Relaxed structures: Al0.8125Ga0.1875Sb/In0.125Al0.5625Ga0.3125As0.125Sb0.875 on InAs0.9375Sb0.0625(001)

Each layer is strained to the substrate's lattice, and an alloy is one quasirandom cell.

Bulk Al0.8125Ga0.1875Sb, strained in its (001) plane (Al0.8125Ga0.1875Sb), relaxed in r2SCAN+rVV10:
{"group": "C2", "cell": {"a": 12.228, "b": 12.228, "c": 12.395, "beta": 90.0}, "sites": [["Al", "2a", 0, 0.2505, 0], ["Al", "2b", 0, 0.2505, 0.5], ["Al", "2b", 0, 0.7495, 0.5], ["Al", "4c", 0.0001, 0.9997, 0.7503], ["Al", "4c", 0.2495, 0.5, 0.5], ["Al", "4c", 0.2495, 0.5, 0.0002], ["Al", "4c", 0.2497, 0.7499, 0.2495], ["Al", "4c", 0.2497, 0.7501, 0.7501], ["Ga", "2a", 0, 0.7494, 0], ["Ga", "4c", 0, 0.5003, 0.2497], ["Sb", "4c", 0.1242, 0.625, 0.875], ["Sb", "4c", 0.1246, 0.6246, 0.3744], ["Sb", "4c", 0.1246, 0.3754, 0.1256], ["Sb", "4c", 0.1247, 0.8745, 0.1241], ["Sb", "4c", 0.1247, 0.3755, 0.6259], ["Sb", "4c", 0.1251, 0.8749, 0.6247], ["Sb", "4c", 0.1251, 0.1251, 0.8753], ["Sb", "4c", 0.1252, 0.125, 0.375]]}

Bulk In0.125Al0.5625Ga0.3125As0.125Sb0.875, strained in its (001) plane (9 Al, 2 As, 5 Ga, 2 In and 14 Sb atoms), relaxed in r2SCAN+rVV10:
32
Lattice="8.6465 0 0 0 8.6465 0 0 0 12.2958" pbc="T T T"
Al 8.562 0.116 0.737
Ga 0.001 4.217 0.654
In 4.303 4.318 0.736
Al 4.429 0.029 0.829
As 6.514 0.11 2.194
Sb 2.153 0.017 2.262
Sb 6.587 4.228 2.272
Sb 2.044 4.306 2.336
Al 6.499 2.045 3.762
Al 2.136 6.501 3.831
In 6.513 6.594 3.752
Al 2.15 2.142 3.859
Sb 4.347 2.149 5.358
Sb 8.623 2.131 5.371
Sb 0.064 6.502 5.45
Sb 4.264 6.484 5.437
Al 0.012 0.012 6.944
Al 0 4.302 6.924
Al 4.312 0.027 6.969
Ga 4.329 4.286 6.954
Sb 2.133 0.032 8.496
Sb 6.514 0.016 8.477
Sb 2.153 4.3 8.511
Sb 6.499 4.305 8.49
Ga 2.143 6.512 9.998
Ga 6.505 6.491 9.974
Al 2.035 2.14 10.096
Ga 6.588 2.152 10.051
Sb 4.333 2.062 11.452
As 8.629 2.144 11.536
Sb 8.63 6.492 11.547
Sb 4.342 6.596 11.473

A superlattice of the two layers (33 Al, 3 As, 11 Ga, 4 In and 45 Sb atoms), relaxed in r2SCAN:
96
Lattice="8.6465 0 0 0 8.6465 0 0 0 37.0351" pbc="T T T"
Ga 4.337 4.314 0.748
Al 8.63 4.298 0.778
Al 4.311 8.645 0.795
Al 0.01 0.012 0.88
Sb 2.175 4.301 2.3
Sb 6.468 4.325 2.327
Sb 2.186 0.012 2.386
Sb 6.46 8.631 2.365
Al 2.178 2.18 3.907
Al 6.469 2.165 3.888
Al 2.17 6.457 3.871
Ga 6.467 6.466 3.888
Sb 8.641 2.165 5.425
Sb 4.323 6.468 5.437
Sb 8.64 6.476 5.411
Sb 4.329 2.173 5.457
Ga 4.329 4.326 6.985
Al 8.642 4.324 6.97
Al 4.329 8.64 6.981
Al 8.645 8.641 6.969
Sb 2.169 4.323 8.509
Sb 6.48 4.323 8.517
Sb 2.164 8.644 8.524
Sb 6.487 8.645 8.533
Al 2.174 2.17 10.068
Al 6.479 2.172 10.075
Al 2.174 6.476 10.064
Al 6.48 6.473 10.071
Sb 0.005 2.184 11.607
Sb 4.325 2.175 11.64
Sb 0.006 6.468 11.596
Sb 4.325 6.472 11.628
Al 0 8.643 13.11
Al 0.015 4.333 13.179
Ga 4.322 4.33 13.194
Al 4.332 8.64 13.168
Sb 6.49 4.34 14.719
Sb 2.138 8.64 14.667
Sb 6.517 8.646 14.683
Sb 2.169 4.338 14.753
Al 2.145 2.125 16.239
Al 6.512 2.156 16.239
Ga 6.514 6.507 16.243
Al 2.147 6.533 16.279
Sb 4.329 2.054 17.724
Sb 0.005 2.149 17.823
Sb 8.625 6.514 17.847
Sb 4.356 6.609 17.753
Ga 0.008 4.323 19.329
In 4.3 4.32 19.307
Al 4.428 0.026 19.42
Al 8.554 0.021 19.439
As 6.482 0.093 20.837
Sb 6.561 4.243 20.893
Sb 2.176 8.642 20.9
Sb 2.075 4.33 20.966
Al 6.492 2.05 22.374
In 6.475 6.587 22.403
Al 2.151 2.145 22.465
Al 2.164 6.502 22.485
Sb 4.342 2.147 23.973
Sb 8.622 2.133 23.977
Sb 0.059 6.502 24.061
Sb 4.259 6.482 24.107
Al 8.645 4.301 25.535
Al 0.008 0.014 25.555
Al 4.31 0.038 25.6
Ga 4.326 4.269 25.584
Sb 2.127 0.037 27.113
Sb 6.515 0.021 27.096
Sb 2.146 4.296 27.126
Sb 6.501 4.302 27.105
Ga 2.142 6.512 28.607
Ga 6.503 6.491 28.588
Al 2.033 2.143 28.712
Ga 6.588 2.155 28.667
Sb 4.33 2.069 30.067
As 8.628 2.144 30.143
Sb 4.339 6.591 30.088
Sb 8.631 6.49 30.155
Al 8.562 0.118 31.631
Ga -0.001 4.212 31.553
Al 4.426 0.03 31.73
In 4.298 4.318 31.661
As 6.518 0.113 33.082
Sb 2.145 0.022 33.157
Sb 6.596 4.225 33.181
Sb 2.028 4.298 33.249
In 6.536 6.603 34.642
Al 6.505 2.034 34.661
Al 2.109 6.508 34.719
Al 2.138 2.132 34.771
Sb 4.351 2.141 36.245
Sb 8.613 2.107 36.295
Sb 4.26 6.494 36.27
Sb 0.064 6.523 36.374
